Relaxed structures from a DFT study of interstitial W at the Frank partial of interstitial type in Si (Fd-3m)

They can include metastable forms and reference structures, such as a clean host or a free molecule. Learned potentials proposed many of the starting structures, and made any amorphous part.

The defect in the dipole's cell (Si624W, charge +1, net moment 1 μB), relaxed in r2SCAN:
625
Lattice="20.0514 -20.3168 -0.0005 20.2121 20.3168 -0.0013 0 0 15.3992" pbc="T T T"
Si 25.356 -12.406 0.017
Si 18.651 -9.757 0.016
Si 14.132 -9.138 0.001
Si 20.899 -9.016 0.035
Si 14.14 -6.752 0.04
Si 25.567 6.813 0.015
Si 18.802 9.018 0.035
Si 21.049 9.77 0.013
Si 14.336 12.395 0.023
Si 25.37 -10.065 0.052
Si 27.655 -9.545 0.095
Si 27.65 -7.168 0.104
Si 20.917 -6.667 0.073
Si 29.926 -6.64 0.096
Si 23.195 -5.989 0.091
Si 16.374 -5.89 0.063
Si 29.959 -4.27 0.095
Si 23.228 -3.616 0.129
Si 16.384 -3.512 0.113
Si 25.513 -2.921 0.145
Si 11.799 -2.804 0.117
Si 18.661 -2.737 0.121
Si 21.042 2.747 0.117
Si 27.999 2.919 0.112
Si 23.322 3.528 0.106
Si 16.457 3.602 0.133
Si 23.34 5.913 0.058
Si 16.501 5.977 0.095
Si 9.78 6.552 0.127
Si 18.78 6.667 0.072
Si 12.046 7.128 0.113
Si 12.044 9.506 0.095
Si 14.325 10.05 0.057
Si 25.383 -0.504 0.226
Si 18.708 -0.366 0.184
Si 20.982 0.375 0.181
Si 14.17 2.891 0.162
Si 9.758 4.157 0.173
Si 14.175 0.472 0.275
Si 11.912 -0.293 0.424
Si 27.564 0.325 0.358
Si 8.289 -1.334 1.471
Si 31.28 1.428 1.486
Si 6 -1.133 1.599
Si 33.644 -1.11 1.703
Si 5.942 1.127 1.657
Si 33.586 1.157 1.7
Si 3.831 1.954 1.745
Si 22.069 18.349 1.738
Si 19.728 -19.147 1.763
Si 17.56 -15.99 1.844
Si 6.38 -4.758 1.84
Si 8.499 -3.627 1.839
Si 35.774 -1.933 1.769
Si 37.793 1.985 1.752
Si 31.225 3.768 1.803
Si 33.356 4.839 1.835
Si 22.123 16.008 1.837
Si 19.919 19.159 1.762
Si 24.115 -16.065 1.872
Si 19.756 -15.203 1.86
Si 26.442 -13.26 1.942
Si 13.102 -13.155 1.865
Si 19.755 -12.872 1.899
Si 15.285 -12.206 1.888
Si 21.99 -12.15 1.919
Si 15.284 -9.851 1.924
Si 10.819 -9.541 1.887
Si 17.511 -9.009 1.945
Si 10.858 -7.168 1.884
Si 33.322 -4.736 1.909
Si 35.611 -4.243 1.876
Si 6.36 4.733 1.898
Si 26.749 6.11 1.932
Si 28.868 7.271 1.873
Si 22.2 9.032 1.94
Si 28.893 9.641 1.881
Si 24.426 9.894 1.918
Si 17.704 12.152 1.92
Si 24.431 12.252 1.884
Si 19.937 12.883 1.897
Si 26.612 13.234 1.863
Si 13.248 13.251 1.95
Si 19.929 15.215 1.857
Si 28.741 -10.456 2.025
Si 22.009 -9.816 1.958
Si 24.286 -9.198 1.98
Si 31.004 -7.527 2.032
Si 24.302 -6.837 2.012
Si 17.522 -6.649 1.985
Si 26.586 -6.232 2.033
Si 12.982 -6.015 1.969
Si 19.783 -5.884 2.002
Si 12.968 -3.583 2.033
Si 19.811 -3.521 2.042
Si 15.23 -2.731 2.046
Si 24.482 2.734 2.03
Si 19.892 3.528 2.04
Si 26.72 3.662 1.987
Si 19.924 5.892 2
Si 13.113 6.198 2.043
Si 22.187 6.669 1.978
Si 15.393 6.822 2.017
Si 8.695 7.483 2.038
Si 15.413 9.185 1.983
Si 17.687 9.816 1.958
Si 10.959 10.417 2.024
Si 26.614 -3.825 2.066
Si 28.957 -3.387 2.067
Si 22.098 -2.799 2.059
Si 22.115 -0.42 2.118
Si 17.572 0.422 2.118
Si 17.602 2.798 2.061
Si 10.793 3.152 2.133
Si 13.074 3.793 2.078
Si 15.305 -0.338 2.173
Si 24.379 0.333 2.171
W 28.862 1.307 2.242
Si 10.873 0.717 2.425
Si 28.953 -1.107 2.589
Si 8.818 -0.066 3.334
Si 5.02 -1.922 3.546
Si 30.82 0.272 3.546
Si 32.417 -1.546 3.619
Si 7.143 1.596 3.577
Si 34.627 1.964 3.608
Si 20.743 -18.343 3.691
Si 2.863 -1.158 3.652
Si 36.81 -1.139 3.678
Si 2.829 1.154 3.67
Si 36.782 1.176 3.661
Si 18.9 18.356 3.688
Si 20.828 -16.001 3.781
Si 23.046 -15.267 3.8
Si 16.475 -15.217 3.777
Si 23.078 -12.954 3.842
Si 16.437 -12.895 3.813
Si 18.649 -12.097 3.829
Si 11.976 -10.177 3.816
Si 9.708 -6.524 3.802
Si 5.175 -4.21 3.756
Si 9.725 -4.137 3.788
Si 32.236 -3.867 3.83
Si 7.444 3.878 3.82
Si 30.026 4.322 3.756
Si 34.514 4.259 3.767
Si 30.041 6.681 3.796
Si 32.167 7.791 3.798
Si 25.59 9.185 3.842
Si 27.743 10.269 3.813
Si 21.05 12.111 3.824
Si 27.784 12.633 3.794
Si 23.262 12.923 3.805
Si 16.612 12.957 3.841
Si 23.221 15.244 3.767
Si 16.635 15.273 3.801
Si 18.85 16.012 3.778
Si 25.358 -12.403 3.868
Si 25.372 -10.061 3.905
Si 18.65 -9.758 3.868
Si 27.657 -9.539 3.947
Si 14.135 -9.134 3.854
Si 20.897 -9.019 3.887
Si 14.142 -6.749 3.891
Si 20.917 -6.672 3.924
Si 23.194 -5.999 3.942
Si 16.377 -5.888 3.915
Si 27.984 3.016 3.87
Si 23.333 3.526 3.949
Si 23.345 5.909 3.901
Si 16.501 5.977 3.944
Si 18.781 6.667 3.921
Si 25.581 6.786 3.874
Si 18.802 9.019 3.885
Si 12.043 9.507 3.948
Si 21.05 9.77 3.862
Si 14.324 10.049 3.907
Si 14.335 12.394 3.873
Si 27.652 -7.159 3.962
Si 29.927 -6.62 3.985
Si 29.943 -4.242 4.046
Si 23.231 -3.631 3.976
Si 16.386 -3.511 3.964
Si 25.515 -2.942 4.007
Si 11.799 -2.805 3.968
Si 18.664 -2.737 3.972
Si 18.711 -0.366 4.036
Si 20.986 0.374 4.034
Si 21.05 2.746 3.966
Si 14.17 2.891 4.013
Si 16.457 3.602 3.983
Si 9.758 4.157 4.024
Si 9.779 6.552 3.978
Si 12.045 7.129 3.965
Si 25.532 -0.548 4.088
Si 14.174 0.472 4.125
Si 11.911 -0.293 4.275
Si 27.848 -0.032 4.254
Si 8.286 -1.333 5.322
Si 5.998 -1.133 5.449
Si 33.68 -1.102 5.536
Si 5.94 1.128 5.507
Si 33.727 1.162 5.541
Si 31.466 1.447 5.489
Si 19.726 -19.146 5.61
Si 35.798 -1.944 5.594
Si 3.829 1.954 5.595
Si 37.791 1.985 5.601
Si 22.067 18.35 5.586
Si 19.917 19.159 5.607
Si 24.115 -16.064 5.722
Si 17.561 -15.99 5.696
Si 19.757 -15.202 5.711
Si 13.098 -13.168 5.726
Si 15.281 -12.21 5.744
Si 10.814 -9.551 5.742
Si 10.856 -7.176 5.737
Si 6.38 -4.757 5.69
Si 35.619 -4.248 5.726
Si 8.499 -3.626 5.689
Si 31.186 3.736 5.693
Si 6.36 4.734 5.748
Si 33.316 4.826 5.697
Si 28.852 7.24 5.735
Si 28.89 9.618 5.738
Si 24.432 12.248 5.731
Si 19.937 12.883 5.745
Si 26.611 13.235 5.714
Si 19.929 15.214 5.705
Si 22.122 16.009 5.685
Si 26.442 -13.259 5.793
Si 19.757 -12.871 5.75
Si 21.991 -12.148 5.77
Si 15.282 -9.855 5.777
Si 22.012 -9.814 5.809
Si 24.288 -9.193 5.832
Si 17.51 -9.01 5.797
Si 17.523 -6.649 5.836
Si 12.98 -6.019 5.82
Si 33.325 -4.729 5.759
Si 19.927 5.891 5.847
Si 26.75 6.035 5.791
Si 22.192 6.665 5.824
Si 22.202 9.029 5.788
Si 15.413 9.185 5.833
Si 17.687 9.817 5.806
Si 24.429 9.889 5.765
Si 17.704 12.153 5.768
Si 13.249 13.256 5.795
Si 28.742 -10.454 5.877
Si 31.007 -7.529 5.897
Si 24.308 -6.831 5.866
Si 26.59 -6.221 5.891
Si 19.786 -5.882 5.853
Si 26.625 -3.815 5.927
Si 12.967 -3.586 5.883
Si 19.817 -3.519 5.892
Si 22.107 -2.798 5.905
Si 15.229 -2.733 5.896
Si 24.502 2.726 5.864
Si 17.605 2.797 5.909
Si 19.896 3.527 5.887
Si 26.775 3.573 5.853
Si 13.074 3.794 5.928
Si 13.113 6.198 5.893
Si 15.393 6.822 5.866
Si 8.695 7.485 5.888
Si 10.961 10.416 5.881
Si 28.909 -3.194 5.996
Si 22.149 -0.42 5.951
Si 15.305 -0.34 6.022
Si 24.43 0.328 5.99
Si 17.572 0.421 5.967
Si 10.793 3.152 5.983
Si 28.851 -0.774 6.319
Si 10.87 0.717 6.275
Si 8.814 -0.065 7.184
Si 30.859 0.086 7.263
Si 5.017 -1.92 7.395
Si 7.138 1.596 7.428
Si 20.738 -18.343 7.543
Si 32.525 -1.583 7.479
Si 2.859 -1.157 7.502
Si 36.808 -1.142 7.523
Si 2.825 1.155 7.52
Si 36.819 1.172 7.534
Si 34.678 1.958 7.479
Si 18.899 18.354 7.534
Si 20.829 -16.002 7.631
Si 23.047 -15.267 7.65
Si 16.47 -15.215 7.624
Si 5.173 -4.208 7.604
Si 9.723 -4.137 7.637
Si 29.964 4.203 7.645
Si 34.512 4.251 7.613
Si 27.783 12.63 7.643
Si 23.221 15.243 7.614
Si 18.854 16.011 7.627
Si 23.079 -12.954 7.692
Si 16.44 -12.894 7.664
Si 25.359 -12.401 7.718
Si 18.652 -12.094 7.679
Si 11.96 -10.21 7.668
Si 18.654 -9.754 7.718
Si 14.122 -9.151 7.704
Si 20.903 -9.01 7.737
Si 14.136 -6.761 7.741
Si 9.706 -6.525 7.652
Si 32.242 -3.876 7.683
Si 7.444 3.878 7.67
Si 23.347 5.904 7.748
Si 29.992 6.591 7.657
Si 25.582 6.778 7.718
Si 32.13 7.745 7.651
Si 18.803 9.018 7.733
Si 25.591 9.178 7.688
Si 21.051 9.768 7.71
Si 27.742 10.267 7.663
Si 21.051 12.11 7.672
Si 14.336 12.396 7.721
Si 23.262 12.921 7.652
Si 16.613 12.956 7.691
Si 16.639 15.271 7.653
Si 25.374 -10.059 7.755
Si 27.659 -9.535 7.798
Si 27.656 -7.155 7.813
Si 20.925 -6.66 7.774
Si 29.923 -6.588 7.832
Si 23.205 -5.977 7.793
Si 16.372 -5.893 7.764
Si 23.247 -3.601 7.83
Si 16.385 -3.515 7.813
Si 11.797 -2.805 7.818
Si 18.664 -2.738 7.82
Si 21.058 2.745 7.81
Si 27.924 2.812 7.811
Si 23.344 3.521 7.791
Si 16.459 3.601 7.831
Si 16.503 5.977 7.792
Si 9.779 6.552 7.828
Si 18.782 6.667 7.769
Si 12.046 7.128 7.816
Si 12.044 9.506 7.801
Si 14.324 10.051 7.755
Si 29.937 -4.198 7.88
Si 25.534 -2.897 7.857
Si 18.721 -0.366 7.878
Si 21.003 0.373 7.869
Si 14.171 2.89 7.861
Si 9.757 4.157 7.873
Si 25.534 -0.474 7.964
Si 14.172 0.471 7.973
Si 11.91 -0.294 8.123
Si 27.796 0.288 8.134
Si 8.283 -1.333 9.171
Si 31.374 1.364 9.241
Si 5.994 -1.133 9.299
Si 33.729 -1.107 9.401
Si 5.934 1.128 9.359
Si 33.661 1.155 9.358
Si 3.821 1.953 9.449
Si 22.063 18.349 9.435
Si 19.738 -19.148 9.473
Si 17.562 -15.991 9.543
Si 6.377 -4.755 9.538
Si 8.497 -3.625 9.538
Si 35.834 -1.946 9.463
Si 37.808 1.983 9.47
Si 31.195 3.671 9.539
Si 33.311 4.802 9.546
Si 22.124 16.008 9.534
Si 19.911 19.157 9.459
Si 24.116 -16.066 9.572
Si 19.757 -15.202 9.559
Si 26.443 -13.259 9.642
Si 13.088 -13.189 9.57
Si 19.759 -12.871 9.599
Si 15.271 -12.219 9.59
Si 21.993 -12.147 9.619
Si 15.278 -9.863 9.625
Si 10.811 -9.555 9.59
Si 17.507 -9.013 9.645
Si 10.856 -7.178 9.585
Si 33.328 -4.737 9.605
Si 35.621 -4.248 9.576
Si 6.36 4.733 9.598
Si 28.84 7.237 9.587
Si 22.201 9.028 9.636
Si 28.888 9.614 9.587
Si 24.428 9.888 9.611
Si 17.706 12.151 9.618
Si 24.431 12.248 9.579
Si 19.938 12.882 9.594
Si 26.608 13.237 9.56
Si 13.252 13.252 9.647
Si 19.932 15.214 9.556
Si 28.743 -10.454 9.725
Si 22.013 -9.812 9.658
Si 24.288 -9.19 9.681
Si 31.005 -7.516 9.738
Si 24.309 -6.827 9.714
Si 17.521 -6.652 9.685
Si 26.589 -6.214 9.739
Si 12.979 -6.021 9.668
Si 19.784 -5.882 9.701
Si 12.967 -3.587 9.732
Si 19.814 -3.519 9.741
Si 15.229 -2.733 9.744
Si 24.481 2.743 9.735
Si 19.9 3.527 9.733
Si 26.739 3.607 9.721
Si 19.927 5.891 9.695
Si 26.731 6.05 9.656
Si 13.115 6.194 9.741
Si 22.191 6.664 9.672
Si 15.394 6.821 9.715
Si 8.696 7.485 9.738
Si 15.415 9.185 9.68
Si 17.689 9.815 9.656
Si 10.959 10.424 9.727
Si 26.624 -3.806 9.773
Si 28.901 -3.167 9.831
Si 22.102 -2.792 9.756
Si 22.127 -0.415 9.808
Si 17.571 0.422 9.807
Si 17.607 2.797 9.757
Si 10.793 3.151 9.832
Si 13.075 3.791 9.777
Si 15.304 -0.34 9.867
Si 24.394 0.347 9.854
Si 28.809 -0.727 10.142
Si 10.872 0.716 10.123
Si 8.816 -0.065 11.032
Si 30.838 0.077 11.093
Si 5.013 -1.92 11.246
Si 32.516 -1.584 11.313
Si 7.141 1.596 11.275
Si 34.625 1.945 11.308
Si 20.736 -18.345 11.407
Si 2.853 -1.159 11.354
Si 36.822 -1.141 11.391
Si 2.824 1.153 11.379
Si 36.782 1.173 11.378
Si 18.908 18.354 11.397
Si 20.83 -16.003 11.479
Si 23.047 -15.267 11.498
Si 16.473 -15.22 11.472
Si 23.079 -12.954 11.541
Si 16.438 -12.898 11.509
Si 18.65 -12.096 11.526
Si 11.96 -10.212 11.515
Si 9.706 -6.523 11.498
Si 5.173 -4.208 11.455
Si 9.723 -4.136 11.485
Si 32.244 -3.877 11.526
Si 7.444 3.878 11.519
Si 29.968 4.19 11.478
Si 34.517 4.242 11.459
Si 29.996 6.583 11.498
Si 32.129 7.742 11.494
Si 25.585 9.189 11.542
Si 27.737 10.275 11.507
Si 21.05 12.11 11.523
Si 27.781 12.636 11.489
Si 23.26 12.923 11.5
Si 16.616 12.954 11.541
Si 23.219 15.245 11.465
Si 16.643 15.269 11.5
Si 18.856 16.01 11.478
Si 25.359 -12.401 11.567
Si 25.374 -10.059 11.603
Si 18.653 -9.756 11.566
Si 27.659 -9.535 11.646
Si 14.121 -9.152 11.551
Si 20.901 -9.012 11.585
Si 14.136 -6.762 11.589
Si 20.922 -6.662 11.623
Si 23.201 -5.978 11.641
Si 16.371 -5.894 11.613
Si 23.338 5.913 11.605
Si 16.503 5.977 11.642
Si 18.783 6.666 11.619
Si 25.57 6.795 11.574
Si 18.803 9.018 11.583
Si 12.046 9.5 11.641
Si 21.051 9.768 11.56
Si 14.326 10.047 11.604
Si 14.34 12.391 11.569
Si 27.654 -7.154 11.658
Si 29.919 -6.578 11.672
Si 29.934 -4.179 11.716
Si 23.24 -3.603 11.678
Si 16.382 -3.516 11.662
Si 25.525 -2.898 11.702
Si 11.798 -2.805 11.666
Si 18.66 -2.739 11.669
Si 18.7 -0.367 11.726
Si 20.969 0.377 11.715
Si 21.047 2.749 11.667
Si 27.909 2.825 11.663
Si 14.171 2.89 11.71
Si 23.33 3.532 11.655
Si 16.459 3.601 11.68
Si 9.757 4.156 11.723
Si 9.78 6.55 11.677
Si 12.047 7.123 11.661
Si 25.508 -0.475 11.81
Si 14.176 0.472 11.822
Si 11.913 -0.293 11.972
Si 27.762 0.297 11.983
Si 8.285 -1.333 13.019
Si 5.997 -1.133 13.147
Si 31.338 1.368 13.081
Si 5.944 1.127 13.208
Si 33.628 1.155 13.211
Si 19.709 -19.148 13.327
Si 35.81 -1.943 13.315
Si 33.698 -1.108 13.25
Si 3.833 1.954 13.297
Si 37.767 1.98 13.323
Si 22.064 18.35 13.293
Si 19.913 19.158 13.321
Si 24.114 -16.065 13.421
Si 17.564 -15.993 13.391
Si 19.758 -15.205 13.407
Si 13.095 -13.182 13.412
Si 19.756 -12.873 13.448
Si 15.277 -12.217 13.435
Si 10.812 -9.549 13.435
Si 10.856 -7.174 13.432
Si 6.379 -4.754 13.388
Si 33.336 -4.743 13.444
Si 35.624 -4.249 13.421
Si 8.498 -3.625 13.387
Si 31.202 3.686 13.373
Si 6.36 4.733 13.447
Si 33.321 4.808 13.386
Si 28.843 7.253 13.422
Si 28.887 9.627 13.427
Si 24.429 12.256 13.43
Si 19.938 12.882 13.446
Si 26.609 13.239 13.41
Si 19.929 15.214 13.408
Si 22.122 16.008 13.386
Si 26.442 -13.261 13.491
Si 21.99 -12.15 13.468
Si 15.28 -9.86 13.472
Si 22.01 -9.815 13.507
Si 24.285 -9.195 13.529
Si 17.508 -9.013 13.493
Si 17.52 -6.652 13.533
Si 12.98 -6.018 13.517
Si 19.924 5.892 13.549
Si 26.732 6.066 13.503
Si 22.186 6.668 13.528
Si 22.198 9.032 13.489
Si 15.414 9.185 13.532
Si 17.688 9.816 13.507
Si 24.422 9.899 13.461
Si 17.705 12.152 13.47
Si 13.254 13.246 13.493
Si 28.742 -10.457 13.572
Si 31.01 -7.539 13.563
Si 24.303 -6.832 13.562
Si 26.584 -6.224 13.585
Si 19.781 -5.884 13.55
Si 26.613 -3.818 13.614
Si 12.966 -3.585 13.581
Si 19.809 -3.521 13.59
Si 22.095 -2.795 13.604
Si 15.229 -2.733 13.594
Si 22.087 -0.417 13.645
Si 24.482 2.745 13.593
Si 17.601 2.797 13.609
Si 19.89 3.528 13.588
Si 26.749 3.623 13.576
Si 13.075 3.792 13.627
Si 13.114 6.197 13.591
Si 15.394 6.821 13.565
Si 8.695 7.483 13.586
Si 10.962 10.408 13.565
Si 28.89 -3.18 13.67
Si 15.304 -0.339 13.721
Si 24.334 0.347 13.675
Si 17.57 0.422 13.664
Si 10.794 3.151 13.682
Si 28.743 -0.734 14.019
Si 10.873 0.716 13.973
Si 8.819 -0.067 14.882
Si 30.788 0.058 14.928
Si 5.021 -1.922 15.096
Si 7.146 1.596 15.127
Si 20.743 -18.344 15.243
Si 32.478 -1.594 15.16
Si 2.864 -1.158 15.204
Si 36.797 -1.141 15.245
Si 2.829 1.154 15.22
Si 36.743 1.173 15.242
Si 34.574 1.949 15.175
Si 20.828 -16.003 15.33
Si 23.045 -15.268 15.349
Si 16.48 -15.219 15.318
Si 9.708 -6.521 15.348
Si 5.175 -4.21 15.306
Si 9.724 -4.134 15.335
Si 34.523 4.249 15.301
Si 30.015 4.3 15.299
Si 30.028 6.661 15.331
Si 32.158 7.78 15.337
Si 27.783 12.638 15.338
Si 23.22 15.244 15.316
Si 18.85 16.012 15.33
Si 18.891 18.357 15.25
Si 23.077 -12.956 15.39
Si 16.437 -12.897 15.358
Si 18.65 -12.097 15.376
Si 11.972 -10.185 15.361
Si 32.254 -3.896 15.367
Si 7.444 3.878 15.369
Si 25.582 9.204 15.389
Si 27.741 10.277 15.354
Si 21.05 12.111 15.374
Si 23.261 12.923 15.354
Si 16.612 12.958 15.393
Si 16.636 15.274 15.353
